Relaxed structures from a DFT study of these cases:
- the reaction Mg* + en(g) → Mg(en)* (en = ethylenediamine) at a top Mg atom (originally bonded to 5 Cl) on MgCl2(10-14)
- the reaction Mg(en)* + 2 Cl* → Mg vacancy + MgCl2(en)(g) (en = ethylenediamine) at a top Mg atom (originally bonded to 5 Cl) on MgCl2(10-14)
- the reaction Mg* + 2 Cl* → Mg vacancy + MgCl2(g) at a top Mg atom (originally bonded to 5 Cl) on MgCl2(10-14)
- the reaction Mg* + 2 Cl* + en(g) → Mg vacancy + MgCl2(en)(g) (en = ethylenediamine) at a top Mg atom (originally bonded to 5 Cl) on MgCl2(10-14)
- the etch reaction MgCl2(s) + en(g) → MgCl2(en)(g) (en = ethylenediamine) of bulk MgCl2 (R-3m)
- a top Mg atom (originally bonded to 5 Cl) carrying 1 en (en = ethylenediamine) on MgCl2(10-14)

They can include metastable forms and reference structures, such as a clean host or a free molecule. Learned potentials proposed many of the starting structures, and made any amorphous part.

A slab (C2Cl48H8Mg24N2), relaxed in r2SCAN+rVV10 with the first 18 atoms held:
84
Lattice="13.0282 0 0 -5.1109 11.9838 0 0 0 27.5" pbc="T T F"
Cl 9.892 1.832 6.002
Cl 6.869 3.83 6.003
Cl 3.846 5.826 6.003
Cl 0.823 7.823 6.002
Cl -2.2 9.82 6
Cl 7.805 11.818 6
Cl 5.068 1.102 6.438
Cl 2.045 3.099 6.439
Cl -0.978 5.096 6.438
Cl 9.027 7.093 6.437
Cl 6.004 9.091 6.437
Cl 2.981 11.088 6.437
Mg 7.574 1.609 6.532
Mg 4.551 3.606 6.533
Mg 1.528 5.603 6.533
Mg -1.496 7.6 6.531
Mg 8.51 9.597 6.531
Mg 5.486 11.595 6.531
Mg 4.964 0.943 8.918
Mg 1.933 2.933 8.919
Mg -1.091 4.922 8.921
Mg 8.91 6.922 8.919
Mg 5.896 8.924 8.917
Mg 2.877 10.931 8.918
Cl 2.511 0.511 8.964
Cl 7.436 1.398 8.961
Cl -0.518 2.503 8.982
Cl 4.409 3.391 8.959
Cl 9.48 4.493 8.976
Cl 1.383 5.384 8.956
Cl 6.46 6.5 8.98
Cl -1.643 7.377 8.954
Cl 3.441 8.505 8.963
Cl 8.365 9.378 8.954
Cl 0.422 10.503 8.966
Cl 5.346 11.38 8.957
Cl 4.896 0.844 11.432
Cl 1.878 2.838 11.436
Cl -1.145 4.841 11.429
Cl 3.92 5.969 11.441
Cl 8.857 6.843 11.426
Cl 0.901 7.957 11.443
Cl 5.829 8.836 11.433
Cl -2.107 9.943 11.445
Cl 2.812 10.828 11.432
Cl 7.908 11.94 11.439
Mg 2.456 0.422 11.474
Mg -0.585 2.42 11.51
Mg 9.407 4.387 11.479
Mg 6.409 6.408 11.505
Mg 3.381 8.418 11.474
Mg 0.366 10.417 11.476
Cl 10.009 1.958 11.564
Cl 6.938 3.988 11.565
Mg 3.775 5.754 13.846
Mg 7.764 11.714 13.842
Cl 9.381 4.354 13.926
Mg 0.761 7.741 13.856
Mg -2.248 9.729 13.858
Cl 2.36 0.235 13.97
Cl -0.589 2.225 14.005
Cl 6.24 6.341 14
Cl 3.246 8.257 13.971
Cl 0.249 10.236 13.974
Cl 7.459 1.437 14.131
Mg 9.83 1.81 14.083
Mg 6.895 3.774 14.091
Cl 4.466 3.556 14.432
Cl 1.458 5.531 14.436
Cl 8.475 9.504 14.446
Cl 5.468 11.472 14.407
Cl -1.546 7.519 14.458
N 10.013 2.196 16.223
H 10.716 2.922 16.337
N 7.108 3.999 16.257
H 6.734 4.937 16.39
H 10.467 1.329 16.502
H 6.39 3.374 16.617
H 9.079 4.553 16.675
H 8.102 1.726 16.927
C 8.33 3.872 17.085
C 8.888 2.449 17.156
H 8.115 4.203 18.106
H 9.218 2.267 18.183

A slab (C2Cl48H8Mg24N2), relaxed in r2SCAN+rVV10 with the first 18 atoms held:
84
Lattice="13.0282 0 0 -5.1109 11.9838 0 0 0 27.5" pbc="T T F"
Cl 9.892 1.832 6.002
Cl 6.869 3.83 6.003
Cl 3.846 5.826 6.003
Cl 0.823 7.823 6.002
Cl -2.2 9.82 6
Cl 7.805 11.818 6
Cl 5.068 1.102 6.438
Cl 2.045 3.099 6.439
Cl -0.978 5.096 6.438
Cl 9.027 7.093 6.437
Cl 6.004 9.091 6.437
Cl 2.981 11.088 6.437
Mg 7.574 1.609 6.532
Mg 4.551 3.606 6.533
Mg 1.528 5.603 6.533
Mg -1.496 7.6 6.531
Mg 8.51 9.597 6.531
Mg 5.486 11.595 6.531
Cl 2.521 0.508 8.937
Mg 4.968 0.952 8.893
Mg 1.905 2.924 8.933
Cl 6.457 6.515 8.934
Mg 8.921 6.899 8.93
Cl 3.435 8.532 8.942
Mg 5.906 8.939 8.89
Cl 8.376 9.376 8.949
Cl 0.451 10.505 8.947
Mg 2.894 10.958 8.902
Cl 7.449 1.409 8.96
Cl 4.399 3.395 8.951
Mg -1.111 4.894 8.968
Cl 1.361 5.374 8.964
Cl -1.639 7.357 8.962
Cl 5.353 11.401 8.959
Cl -0.544 2.493 9.092
Cl 9.486 4.475 9.091
Mg 2.499 0.435 11.438
Cl 4.931 0.845 11.375
Cl 1.913 2.846 11.437
Cl 6.9 4.054 11.448
Cl 3.895 5.988 11.446
Mg 6.399 6.467 11.435
Cl 8.846 6.879 11.431
Cl 0.923 7.973 11.403
Mg 3.389 8.419 11.432
Cl 5.819 8.863 11.37
Mg 0.368 10.419 11.439
Cl -5.03 11.93 11.446
Cl -1.166 4.809 11.543
Cl -2.067 9.929 11.451
Cl 2.828 10.853 11.454
Mg -0.574 2.389 11.702
Mg 9.404 4.41 11.696
Cl 9.971 1.954 11.886
Mg 0.753 7.715 13.803
Cl 2.581 0.255 13.916
Mg 6.727 3.996 13.875
Mg 3.764 5.846 13.877
Cl 6.197 6.475 13.913
Mg -2.138 9.756 13.883
Mg 8.008 11.738 13.87
Cl 6.995 1.644 14.011
Cl 3.23 8.314 13.965
Cl 0.342 10.23 13.968
Cl 5.744 11.048 14.017
Mg 9.21 0.776 14.094
Cl -0.318 2.116 14.13
Cl 9.054 4.578 14.123
Cl 1.457 5.54 14.382
Cl -1.52 7.512 14.393
Cl 4.494 3.77 14.722
Cl 8.691 9.601 14.718
H 3.388 10.467 15.503
H 9.781 2.862 15.644
N 3.241 11.455 15.685
N 9.9 1.861 15.791
H 2.239 11.603 15.754
H 10.899 1.714 15.903
H 8.155 1.842 16.934
H 4.914 11.412 16.923
C 3.917 11.861 16.931
C 9.151 1.393 16.974
H 3.399 11.505 17.827
H 9.62 1.704 17.912

A slab (C2Cl48H8Mg24N2), relaxed in r2SCAN+rVV10 with the first 18 atoms held:
84
Lattice="13.0282 0 0 -5.1109 11.9838 0 0 0 27.5" pbc="T T F"
Cl 9.892 1.832 6.002
Cl 6.869 3.83 6.003
Cl 3.846 5.826 6.003
Cl 0.823 7.823 6.002
Cl -2.2 9.82 6
Cl 7.805 11.818 6
Cl 5.068 1.102 6.438
Cl 2.045 3.099 6.439
Cl -0.978 5.096 6.438
Cl 9.027 7.093 6.437
Cl 6.004 9.091 6.437
Cl 2.981 11.088 6.437
Mg 7.574 1.609 6.532
Mg 4.551 3.606 6.533
Mg 1.528 5.603 6.533
Mg -1.496 7.6 6.531
Mg 8.51 9.597 6.531
Mg 5.486 11.595 6.531
Mg 4.965 0.941 8.918
Mg 1.929 2.927 8.918
Mg -1.091 4.926 8.926
Mg 8.912 6.918 8.917
Mg 5.896 8.93 8.917
Mg 2.877 10.93 8.921
Cl 2.515 0.506 8.965
Cl 7.438 1.395 8.961
Cl -0.528 2.505 8.989
Cl 4.405 3.388 8.956
Cl 9.489 4.491 8.985
Cl 1.38 5.381 8.958
Cl 6.456 6.506 8.965
Cl -1.643 7.377 8.957
Cl 3.443 8.507 8.969
Cl 8.367 9.376 8.955
Cl 0.425 10.501 8.969
Cl 5.345 11.384 8.96
Cl 4.903 0.842 11.436
Cl 1.882 2.836 11.426
Cl 6.932 3.966 11.433
Cl -1.148 4.844 11.448
Cl 3.913 5.965 11.447
Cl 8.846 6.835 11.424
Cl 5.832 8.835 11.435
Cl -2.099 9.938 11.443
Cl 2.811 10.833 11.439
Cl 7.909 11.937 11.426
Mg 2.454 0.417 11.477
Mg -0.588 2.411 11.512
Mg 9.421 4.394 11.501
Mg 6.397 6.412 11.48
Cl 0.909 7.952 11.452
Mg 3.384 8.419 11.481
Mg 0.368 10.41 11.481
Cl 9.994 1.979 11.65
Mg 6.781 3.752 13.85
Mg 7.767 11.71 13.834
Mg 3.772 5.745 13.867
Mg 0.782 7.754 13.869
Mg -2.249 9.724 13.862
Cl 2.364 0.223 13.967
Cl -0.52 2.242 13.979
Cl 9.24 4.386 13.964
Cl 6.255 6.258 13.969
Cl 3.269 8.252 13.972
Cl 0.255 10.236 13.975
Mg 9.921 1.896 14.225
Cl 7.502 1.57 14.435
Cl 4.457 3.522 14.39
Cl 8.466 9.486 14.385
Cl 5.476 11.519 14.413
Cl 1.461 5.541 14.476
Cl -1.529 7.509 14.453
H -1.655 4.502 15.669
N 10.208 2.111 16.359
H 11.073 1.62 16.572
H 9.469 1.516 16.726
C -1.624 4.255 16.731
H 9.288 3.941 16.828
H -0.702 3.674 16.886
H -1.259 6.253 16.969
C 10.198 3.401 17.091
N -1.671 5.495 17.497
H 10.182 3.234 18.174
H -1.163 5.413 18.367

A slab (C2Cl48H8Mg24N2), relaxed in r2SCAN+rVV10 with the first 18 atoms held:
84
Lattice="13.0282 0 0 -5.1109 11.9838 0 0 0 27.5" pbc="T T F"
Cl 9.892 1.832 6.002
Cl 6.869 3.83 6.003
Cl 3.846 5.826 6.003
Cl 0.823 7.823 6.002
Cl -2.2 9.82 6
Cl 7.805 11.818 6
Cl 5.068 1.102 6.438
Cl 2.045 3.099 6.439
Cl -0.978 5.096 6.438
Cl 9.027 7.093 6.437
Cl 6.004 9.091 6.437
Cl 2.981 11.088 6.437
Mg 7.574 1.609 6.532
Mg 4.551 3.606 6.533
Mg 1.528 5.603 6.533
Mg -1.496 7.6 6.531
Mg 8.51 9.597 6.531
Mg 5.486 11.595 6.531
Mg 4.963 0.939 8.907
Mg 1.928 2.919 8.906
Cl 4.413 3.388 8.943
Mg -1.09 4.929 8.949
Mg 8.915 6.913 8.929
Mg 5.9 8.948 8.914
Mg 2.881 10.94 8.916
Cl 2.512 0.495 8.952
Cl 7.444 1.399 8.96
Cl 1.377 5.383 8.953
Cl 6.457 6.522 8.958
Cl -1.646 7.379 8.958
Cl 3.445 8.517 8.951
Cl 8.369 9.378 8.958
Cl 0.43 10.5 8.954
Cl 5.351 11.398 8.962
Cl -0.536 2.515 9.057
Cl 9.499 4.487 9.052
Cl 4.914 0.839 11.412
Cl 1.963 2.85 11.374
Cl 6.925 4 11.383
Cl 3.884 5.976 11.42
Cl 0.898 7.953 11.43
Cl 5.817 8.852 11.43
Cl -2.096 9.933 11.423
Cl 2.811 10.837 11.429
Mg 2.464 0.42 11.471
Cl -1.138 4.895 11.496
Mg 6.377 6.438 11.461
Cl 8.833 6.846 11.453
Mg 3.368 8.427 11.454
Mg 0.367 10.412 11.463
Cl 7.924 11.954 11.506
Mg -0.528 2.461 11.6
Mg 9.432 4.405 11.602
Cl 10.085 2.06 11.958
Mg 6.634 3.748 13.753
Mg 3.712 5.782 13.838
Mg 0.741 7.769 13.846
Mg -2.265 9.721 13.836
Cl 6.161 6.283 13.944
Mg 7.882 11.87 13.942
Cl 2.52 0.197 13.97
Cl -0.058 2.324 13.969
Cl 3.241 8.276 13.951
Cl 0.263 10.215 13.966
Cl 7.336 1.527 14.142
Cl 9.004 4.478 14.11
Cl 4.358 3.554 14.421
Cl -1.576 7.507 14.435
Cl 8.454 9.582 14.432
Cl 1.421 5.587 14.512
Mg 9.706 2.051 14.723
Cl 5.676 11.848 14.889
H -1.664 4.079 15.576
N 11.055 3.233 16.045
H -1.127 2.7 16.217
N 8.849 1.753 16.77
H 7.938 2.197 16.804
H 8.677 0.758 16.874
H 9.609 4.295 17.104
C 10.378 3.546 17.312
C 9.736 2.268 17.823
H 10.511 1.518 18.003
H 11.055 3.964 18.063
H 9.219 2.446 18.771

A molecule (C2Cl2H8MgN2), relaxed in r2SCAN+rVV10:
15
C2Cl2H8MgN2
Mg 1.543 0.94 -0.077
Cl 3.116 -0.192 1.067
Cl 1.178 2.802 -1.283
N 0.518 -0.61 -1.192
C -0.879 -0.613 -0.711
C -0.892 -0.466 0.801
N -0.218 0.794 1.177
H 0.965 -1.502 -1.001
H 0.547 -0.466 -2.195
H -1.382 0.241 -1.169
H -1.422 -1.517 -1
H -0.328 -1.284 1.256
H -1.919 -0.521 1.171
H -0.82 1.591 0.99
H -0.006 0.801 2.168
